Relaxed structures: F-43m AlSb(111)B on R-3c Ga2O3(0001)

4 cells of AlSb(111)B on 3 of Ga2O3(0001), with [10-1] along [10-10]; the film is strained by −1.0% and −1.0% in the plane and +0.5% along its normal. The learned potential PET-MAD placed the film on the substrate, for up to three pairs of terminations. DFT then relaxed up to 6 Å on each side of the interface, with the rest of the substrate held and the rest of the film rigid, and the same atoms of each slab alone.

The strained slab of F-43m AlSb(111)B alone (28 Al and 28 Sb atoms), relaxed in r2SCAN+rVV10:
56
Lattice="0 8.6351 0 -7.4782 -4.3175 0 0 0 35.84" pbc="T T F"
Al -0.01 1.429 6.536
Sb -2.496 5.752 7.36
Sb -6.294 -0.827 7.726
Sb -2.393 1.434 7.722
Sb -6.288 3.684 7.714
Al -4.992 1.431 8.316
Al -1.342 3.747 8.663
Al -4.81 5.747 8.662
Al -1.337 7.756 8.664
Sb -4.989 1.427 11.086
Sb -1.252 3.594 11.299
Sb -4.982 5.747 11.298
Sb -1.252 7.9 11.301
Al -3.741 -0.729 12.152
Al -0.002 1.43 12.152
Al -3.741 3.589 12.152
Al -0.002 5.748 12.152
Sb -3.742 -0.73 14.821
Sb -0.003 1.429 14.821
Sb -3.742 3.588 14.821
Sb -0.003 5.747 14.821
Al -6.234 -0.729 15.73
Al -2.495 1.43 15.73
Al -6.234 3.589 15.73
Al -2.495 5.748 15.73
Sb -6.234 -0.73 18.399
Sb -2.495 1.429 18.399
Sb -6.234 3.588 18.399
Sb -2.495 5.747 18.399
Al -4.988 1.43 19.309
Al -1.248 3.589 19.309
Al -4.988 5.748 19.309
Al -1.248 7.906 19.309
Sb -4.988 1.429 21.978
Sb -1.249 3.588 21.978
Sb -4.988 5.747 21.978
Sb -1.249 7.906 21.978
Al -3.741 -0.729 22.887
Al -0.002 1.43 22.887
Al -3.741 3.589 22.887
Al -0.002 5.748 22.887
Sb -3.719 -0.719 25.538
Sb -0.012 1.421 25.539
Sb -0.018 5.777 25.538
Sb -3.744 3.597 25.568
Al -6.235 -0.716 26.358
Al -2.493 1.439 26.521
Al -6.237 3.598 26.523
Al -2.497 5.757 26.524
Sb -6.23 -0.722 29.065
Sb -2.326 1.155 29.204
Al -4.884 1.596 29.164
Sb -6.542 3.597 29.209
Al -1.429 3.59 29.159
Al -4.885 5.597 29.157
Sb -2.324 6.028 29.207
